Relaxed structures from a DFT study of interstitial O in amorphous In-Ga oxide (In:Ga = 1:5)

They can include metastable forms and reference structures, such as a clean host or a free molecule. Learned potentials proposed many of the starting structures, and made any amorphous part.

A periodic cell (Ga60In12O109, charge -1, net moment 1 μB), relaxed in HSE06:
181
Lattice="13.0556 0 0 0 13.0556 0 0 0 13.0556" pbc="T T T"
O 7.917 1.034 0.107
In 7.853 7.729 0.117
O 9.333 11.749 0.242
O 11.64 5.049 0.312
Ga 11.319 6.998 0.501
O 11.179 8.964 0.539
Ga 0.372 4.62 0.642
O 9.522 6.449 0.568
In 1.953 7.639 0.725
O 0.2 2.737 0.792
Ga 4.528 9.172 0.8
O 5.805 3.314 0.945
O 4.558 0.593 1.005
O 2.094 5.481 0.989
Ga 4.168 2.375 1.089
Ga 5.511 5.106 1.181
O 7.087 5.961 1.231
O 3.886 10.86 1.216
O 8.496 9.301 1.283
O 6.559 12.057 1.422
O 9.244 3.687 1.492
O 12.528 11.111 1.579
Ga 1.449 10.989 1.746
O 10.206 0.664 1.757
Ga 8.662 5.386 1.861
O 3.663 8.05 1.953
O 1.089 9.139 2.07
Ga 12.214 9.238 2.063
Ga 4.839 12.166 2.097
In 8.508 12.189 2.193
O 0.091 0.54 2.322
O 11.765 7.275 2.328
O 3.099 3.077 2.353
Ga 11.59 12.569 2.496
Ga 0.213 2.415 2.641
O 4.511 5.543 2.645
O 0.542 4.409 2.709
Ga 2.664 4.889 2.693
O 6.307 8.214 2.743
In 9.551 2.259 2.999
Ga 7.845 9.124 2.989
O 10.26 11.36 3.078
Ga 4.821 7.305 3.188
O 2.026 11.795 3.272
O 11.6 2.673 3.502
O 9.248 5.908 3.518
O 8.24 0.765 3.642
O 7.652 10.832 3.632
O 7.457 3.819 3.746
Ga 10.551 7.229 3.675
O 1.473 6.758 3.798
O 9.451 8.684 3.903
O 4.752 11.819 3.895
Ga 0.891 0.077 4.025
O 12.166 9.384 3.968
O 1.418 1.885 4.058
Ga 0.184 5.56 4.142
O 4.797 2.034 4.367
Ga 3.088 2.626 4.402
Ga 10.504 10.155 4.439
O 2.832 4.498 4.548
In 1.092 8.65 4.452
O 12.175 12.639 4.462
Ga 6.231 11.023 4.745
Ga 6.114 3.145 4.798
Ga 8.55 4.803 4.822
O 11.69 6.396 4.881
O 4.19 7.205 4.938
Ga 3.183 11.5 4.925
O 9.758 3.38 5.106
O 2.813 9.658 5.088
Ga 11.698 3.187 5.259
Ga 8.023 0.504 5.41
O 5.963 9.389 5.363
O 0.104 4.289 5.55
O 1.844 12.633 5.62
O 5.505 4.689 5.67
Ga 3.826 5.565 5.761
Ga 4.342 8.832 5.836
O 6.876 12.267 5.963
Ga 11.266 12.74 6.041
O 7.41 2.201 6.101
O 10.403 11.024 6.06
O 9.694 0.734 6.23
O 12.281 1.65 6.263
O 8.142 5.514 6.421
O 2.712 2.641 6.502
Ga 11.784 7.349 6.503
O 0.335 8.215 6.457
O 10.253 8.386 6.469
O 4.191 11.577 6.586
Ga 9.384 2.53 6.804
Ga 1.432 3.931 6.798
O 2.354 5.476 7.018
O 11.094 3.285 7.194
Ga 6.377 5.418 7.195
Ga 1.261 12.307 7.295
O 5.112 1.26 7.397
O 12.482 12.339 7.445
Ga 5.676 12.562 7.379
O 4.665 6.304 7.545
Ga 10.284 9.96 7.629
O 4.414 8.995 7.677
O 11.108 6.31 7.831
In 9.048 7.009 7.781
Ga 3.405 1.683 7.897
Ga 6.837 2.082 7.943
O 1.861 10.705 7.921
Ga 12.348 2.217 8.059
O 6.087 3.806 8.18
O 6.989 6.881 8.254
Ga 3.697 10.615 8.29
O 7.281 0.311 8.413
O 1.958 0.567 8.448
O 0.708 3.288 8.438
In 0.773 8.994 8.366
O 8.652 2.659 8.483
Ga 3.103 6.178 8.582
Ga 5.568 7.955 8.701
O 9.08 8.986 8.687
O 11.813 9.579 8.654
O 10.038 11.713 8.729
O 5.064 11.747 8.924
O 2.292 7.742 8.974
O 11.415 1.182 9.167
Ga 11.685 12.378 9.166
O 9.245 5.681 9.491
Ga 8.592 12.646 9.498
O 3.973 2.307 9.589
Ga 4.992 3.88 9.644
Ga 11.193 5.793 9.605
O 0.134 5.77 9.732
O 6.375 9.241 9.828
O 3.478 4.886 9.856
O 11.418 3.954 10.071
Ga 1.312 0.48 10.233
In 9.965 2.489 10.19
Ga 0.248 3.929 10.237
O 4.551 7.383 10.19
Ga 8.185 9.473 10.17
O 3.417 10.146 10.168
Ga 5.909 10.98 10.333
O 0.093 12.147 10.269
Ga 11.614 9 10.438
O 7.751 11.289 10.378
O 0.447 8.792 10.545
Ga 7.936 5.217 10.637
Ga 2.956 8.387 10.675
O 9.269 0.655 10.835
O 6.403 4.074 10.813
O 0.473 1.986 10.91
O 11.328 7.225 10.875
Ga 0.363 6.957 11.147
O 2.836 0.113 11.185
Ga 4.007 1.507 11.273
O 7.232 6.683 11.409
O 11.075 10.444 11.407
O 5.784 1.255 11.618
O 2.218 6.896 11.601
O 8.809 3.92 11.727
Ga 5.476 7.053 11.71
O 8.872 8.934 11.733
O 0.927 4.44 11.87
O 5.359 11.612 11.941
In 2.931 4.893 11.966
In 3.287 11.223 12.034
O 10.752 2.346 12.331
In 12.628 11.373 12.338
In 7.061 2.771 12.397
O 3.514 2.855 12.436
Ga 12.536 1.753 12.49
O 3.133 9.057 12.528
O 11.744 0.119 12.606
O 4.68 5.74 12.709
Ga 9.788 0.45 12.767
O 5.855 8.466 12.844
Ga 6.275 13.018 12.915
Ga 10.237 3.97 12.995
O 0.064 7.11 13
Ga 9.754 10.011 12.962
O 1.492 11.417 13.012

A periodic cell (Ga60In12O109, charge -2), relaxed in r2SCAN:
181
Lattice="13.0556 0 0 0 13.0556 0 0 0 13.0556" pbc="T T T"
O 7.932 1.04 0.136
In 7.881 7.714 0.052
O 9.317 11.763 0.214
O 11.646 5.042 0.331
O 9.512 6.406 0.515
Ga 11.312 6.989 0.464
O 11.16 8.966 0.501
Ga 0.378 4.612 0.644
In 1.953 7.661 0.698
O 0.221 2.728 0.796
Ga 4.65 9.136 0.937
O 4.556 0.601 1.012
O 5.828 3.335 0.966
O 2.093 5.483 0.982
Ga 4.183 2.39 1.107
Ga 5.522 5.126 1.218
O 8.47 9.307 1.228
O 3.937 10.833 1.241
O 7.068 6.057 1.342
O 6.569 12.057 1.427
O 9.223 3.682 1.469
O 12.511 11.094 1.572
O 10.219 0.662 1.767
Ga 1.412 10.984 1.778
Ga 8.659 5.385 1.863
O 3.587 8.044 1.978
O 1.052 9.128 2.112
Ga 12.159 9.23 2.062
Ga 4.851 12.176 2.111
In 8.518 12.227 2.195
O 0.101 0.524 2.319
O 11.729 7.272 2.298
O 3.117 3.119 2.356
Ga 11.595 12.545 2.513
O 6.079 8.49 2.611
Ga 0.223 2.403 2.653
O 0.544 4.396 2.713
Ga 2.633 4.932 2.72
O 4.511 5.567 2.677
Ga 7.783 9.173 2.917
In 9.573 2.278 3.023
O 10.245 11.312 3.033
Ga 4.765 7.337 3.202
O 2.033 11.791 3.281
O 11.63 2.638 3.542
O 9.271 5.91 3.511
O 7.652 10.856 3.629
O 8.242 0.776 3.662
O 7.441 3.856 3.722
Ga 10.547 7.268 3.684
O 1.472 6.703 3.795
O 9.364 8.683 3.865
O 4.763 11.839 3.911
O 1.46 1.868 4.034
O 12.084 9.319 3.973
Ga 0.886 0.076 4.05
Ga 0.16 5.512 4.174
O 4.819 2.027 4.348
Ga 3.11 2.631 4.395
In 1.091 8.633 4.405
O 12.199 12.504 4.421
Ga 10.441 10.155 4.459
O 2.836 4.497 4.565
Ga 6.132 3.143 4.8
Ga 8.576 4.794 4.81
Ga 6.239 11.031 4.759
O 11.689 6.408 4.885
Ga 3.188 11.499 4.926
O 4.2 7.207 4.963
O 9.741 3.347 5.062
O 2.825 9.651 5.067
O 5.99 9.37 5.347
Ga 8.068 0.52 5.443
Ga 11.711 3.057 5.356
O 0.107 4.236 5.559
O 1.866 12.637 5.635
O 5.505 4.695 5.667
Ga 3.818 5.558 5.784
Ga 4.351 8.852 5.843
O 10.371 11.097 6.046
O 6.908 12.268 5.972
Ga 11.353 12.826 6.03
O 7.404 2.222 6.108
O 12.413 1.478 6.203
O 9.723 0.781 6.264
O 8.155 5.507 6.413
O 0.367 8.241 6.431
O 10.268 8.448 6.387
O 2.741 2.652 6.512
Ga 11.798 7.405 6.482
O 4.226 11.548 6.575
Ga 9.404 2.607 6.845
Ga 1.424 3.909 6.823
O 2.328 5.479 7.03
O 11.033 3.402 7.218
Ga 6.379 5.411 7.19
Ga 1.247 12.315 7.303
O 5.117 1.253 7.383
Ga 5.697 12.558 7.381
O 12.479 12.216 7.468
O 4.654 6.298 7.562
Ga 10.286 10.012 7.597
In 9.055 7.03 7.744
O 4.423 8.999 7.682
Ga 3.409 1.668 7.899
Ga 6.83 2.084 7.948
Ga 12.267 2.208 7.905
O 11.123 6.432 7.86
O 1.878 10.71 7.928
O 6.06 3.807 8.173
O 6.993 6.87 8.251
Ga 3.704 10.622 8.299
O 7.282 0.306 8.412
O 0.659 3.246 8.426
In 0.766 9.007 8.37
O 1.987 0.543 8.464
O 8.608 2.674 8.518
Ga 3.076 6.176 8.597
O 9.042 9.02 8.607
O 11.785 9.535 8.644
Ga 5.56 7.932 8.696
O 10.037 11.709 8.754
O 5.062 11.767 8.934
O 2.3 7.764 8.982
O 11.432 1.196 9.148
Ga 11.687 12.392 9.173
O 9.245 5.682 9.456
Ga 8.591 12.65 9.506
O 3.977 2.28 9.601
Ga 4.97 3.869 9.643
Ga 11.193 5.788 9.594
O 0.149 5.765 9.693
O 6.371 9.222 9.823
O 3.442 4.861 9.856
Ga 8.187 9.484 10.124
Ga 1.327 0.476 10.242
In 9.985 2.491 10.168
Ga 0.241 3.903 10.212
O 11.405 3.997 10.186
O 4.549 7.35 10.185
O 3.468 10.145 10.186
Ga 5.889 10.959 10.338
O 0.107 12.137 10.273
Ga 11.593 8.981 10.438
O 7.739 11.287 10.377
Ga 7.93 5.192 10.586
O 0.432 8.796 10.56
Ga 2.981 8.391 10.695
O 9.268 0.661 10.842
O 6.386 4.069 10.808
O 0.493 1.982 10.927
O 11.325 7.202 10.902
Ga 0.368 6.936 11.132
O 2.843 0.085 11.217
Ga 4.016 1.48 11.289
O 7.225 6.649 11.388
O 11.061 10.461 11.374
O 5.804 1.25 11.62
O 2.222 6.89 11.587
O 8.809 3.92 11.706
Ga 5.47 7.045 11.713
O 8.907 8.922 11.671
O 0.909 4.457 11.856
In 2.929 4.88 11.981
O 5.39 11.612 11.954
In 3.329 11.186 12.102
In 12.645 11.347 12.319
O 10.751 2.329 12.354
O 3.531 2.847 12.443
In 7.076 2.778 12.404
Ga 12.547 1.742 12.5
O 11.759 0.102 12.604
O 3.202 9.029 12.551
O 4.686 5.741 12.734
Ga 9.808 0.467 12.771
O 5.88 8.465 12.817
Ga 9.749 10.033 12.918
Ga 6.307 13.013 12.913
Ga 10.236 3.98 12.974
O 0.063 7.12 12.988
O 1.504 11.377 13.038

A periodic cell (Ga60In12O109, charge -2), relaxed in HSE06:
181
Lattice="13.0556 0 0 0 13.0556 0 0 0 13.0556" pbc="T T T"
O 7.924 1.038 0.096
In 7.872 7.712 0.078
O 9.326 11.753 0.229
O 11.645 5.04 0.33
O 9.516 6.414 0.545
Ga 11.314 6.985 0.497
O 11.149 8.949 0.541
Ga 0.376 4.607 0.64
In 1.944 7.65 0.707
O 0.209 2.729 0.802
O 5.818 3.327 0.944
Ga 4.579 9.144 0.856
O 4.559 0.598 1.01
O 2.084 5.485 0.984
Ga 4.18 2.382 1.092
Ga 5.517 5.115 1.199
O 8.473 9.291 1.25
O 3.939 10.845 1.209
O 7.078 6.008 1.292
O 6.574 12.078 1.423
O 9.25 3.685 1.502
O 12.514 11.093 1.565
O 10.215 0.655 1.764
Ga 1.407 10.983 1.762
Ga 8.658 5.38 1.875
O 3.616 8.043 1.96
O 1.063 9.127 2.089
Ga 12.18 9.225 2.067
Ga 4.855 12.168 2.098
In 8.519 12.214 2.199
O 0.094 0.527 2.318
O 3.123 3.103 2.35
O 11.744 7.266 2.323
Ga 11.595 12.544 2.504
Ga 0.225 2.402 2.656
O 0.554 4.399 2.717
Ga 2.643 4.903 2.702
O 4.503 5.561 2.651
O 6.178 8.373 2.684
In 9.599 2.262 3.021
Ga 7.815 9.147 2.952
O 10.249 11.322 3.042
Ga 4.787 7.322 3.191
O 2.029 11.784 3.266
O 11.636 2.644 3.544
O 9.255 5.919 3.522
O 7.645 10.845 3.62
O 8.261 0.777 3.654
O 7.413 3.882 3.737
Ga 10.55 7.251 3.692
O 1.461 6.726 3.821
O 9.414 8.693 3.881
O 4.757 11.823 3.894
Ga 0.887 0.067 4.036
O 1.466 1.857 4.023
O 12.127 9.348 3.971
Ga 0.172 5.516 4.178
O 4.809 2.038 4.371
Ga 3.103 2.63 4.402
In 1.085 8.636 4.434
O 12.197 12.514 4.415
Ga 10.481 10.168 4.457
O 2.841 4.498 4.551
Ga 6.119 3.157 4.808
Ga 8.567 4.793 4.817
Ga 6.24 11.035 4.75
O 11.696 6.408 4.894
Ga 3.187 11.492 4.919
O 9.731 3.341 5.048
O 4.201 7.207 4.952
O 2.819 9.647 5.072
Ga 8.063 0.53 5.431
Ga 11.71 3.064 5.352
O 5.979 9.397 5.373
O 0.112 4.236 5.558
O 1.857 12.618 5.621
O 5.493 4.696 5.686
Ga 3.817 5.562 5.772
Ga 4.35 8.845 5.837
O 6.894 12.287 5.955
Ga 11.358 12.829 6.024
O 7.403 2.222 6.105
O 10.402 11.083 6.054
O 12.399 1.489 6.2
O 9.719 0.775 6.251
O 8.151 5.513 6.418
O 0.352 8.235 6.45
O 10.261 8.432 6.419
O 2.728 2.647 6.515
Ga 11.788 7.392 6.497
O 4.214 11.562 6.574
Ga 9.406 2.595 6.835
Ga 1.422 3.91 6.827
O 2.35 5.463 7.032
O 11.024 3.408 7.194
Ga 6.381 5.419 7.195
Ga 1.255 12.315 7.295
O 5.117 1.255 7.405
Ga 5.691 12.56 7.373
O 12.489 12.239 7.462
O 4.662 6.311 7.565
Ga 10.296 10.001 7.606
O 4.413 8.998 7.678
In 9.052 7.031 7.761
Ga 3.409 1.675 7.901
Ga 6.84 2.082 7.943
Ga 12.255 2.227 7.894
O 11.11 6.417 7.867
O 1.875 10.71 7.925
O 6.078 3.81 8.179
O 6.992 6.892 8.236
Ga 3.702 10.62 8.292
O 7.284 0.303 8.409
O 0.646 3.255 8.424
In 0.774 9.008 8.367
O 1.989 0.544 8.46
O 8.622 2.656 8.511
Ga 3.093 6.178 8.591
O 9.062 9.016 8.636
O 11.801 9.542 8.646
Ga 5.561 7.946 8.696
O 10.046 11.711 8.756
O 5.068 11.75 8.92
O 2.294 7.75 8.978
O 11.427 1.211 9.131
Ga 11.688 12.413 9.154
O 9.236 5.689 9.474
Ga 8.597 12.65 9.496
O 3.969 2.301 9.597
Ga 4.985 3.875 9.643
Ga 11.184 5.792 9.602
O 0.135 5.757 9.716
O 6.376 9.236 9.82
O 3.473 4.883 9.863
Ga 8.19 9.484 10.138
Ga 1.315 0.487 10.232
In 9.985 2.486 10.168
Ga 0.223 3.902 10.219
O 11.391 3.992 10.174
O 4.552 7.378 10.193
O 3.437 10.148 10.18
Ga 5.905 10.973 10.329
O 0.088 12.16 10.274
Ga 11.613 8.987 10.433
O 7.747 11.291 10.37
O 0.446 8.787 10.544
Ga 7.939 5.198 10.618
Ga 2.964 8.39 10.683
O 9.286 0.656 10.83
O 6.399 4.067 10.808
O 0.476 1.983 10.927
O 11.329 7.215 10.886
Ga 0.36 6.941 11.135
O 2.831 0.103 11.205
Ga 4.003 1.497 11.281
O 7.224 6.655 11.404
O 11.084 10.431 11.412
O 5.783 1.258 11.622
O 2.215 6.893 11.594
O 8.803 3.92 11.733
Ga 5.47 7.04 11.712
O 8.88 8.934 11.7
O 0.917 4.441 11.859
O 5.375 11.62 11.936
In 2.922 4.887 11.971
In 3.31 11.205 12.067
In 12.641 11.372 12.32
O 10.746 2.333 12.351
In 7.066 2.774 12.394
O 3.518 2.854 12.439
Ga 12.536 1.749 12.502
O 3.166 9.04 12.539
O 11.751 0.112 12.608
O 4.68 5.73 12.718
Ga 9.797 0.454 12.765
O 5.867 8.448 12.836
Ga 9.75 10.016 12.945
Ga 6.29 13.02 12.909
Ga 10.235 3.972 12.992
O 0.057 7.121 12.989
O 1.499 11.382 13.023
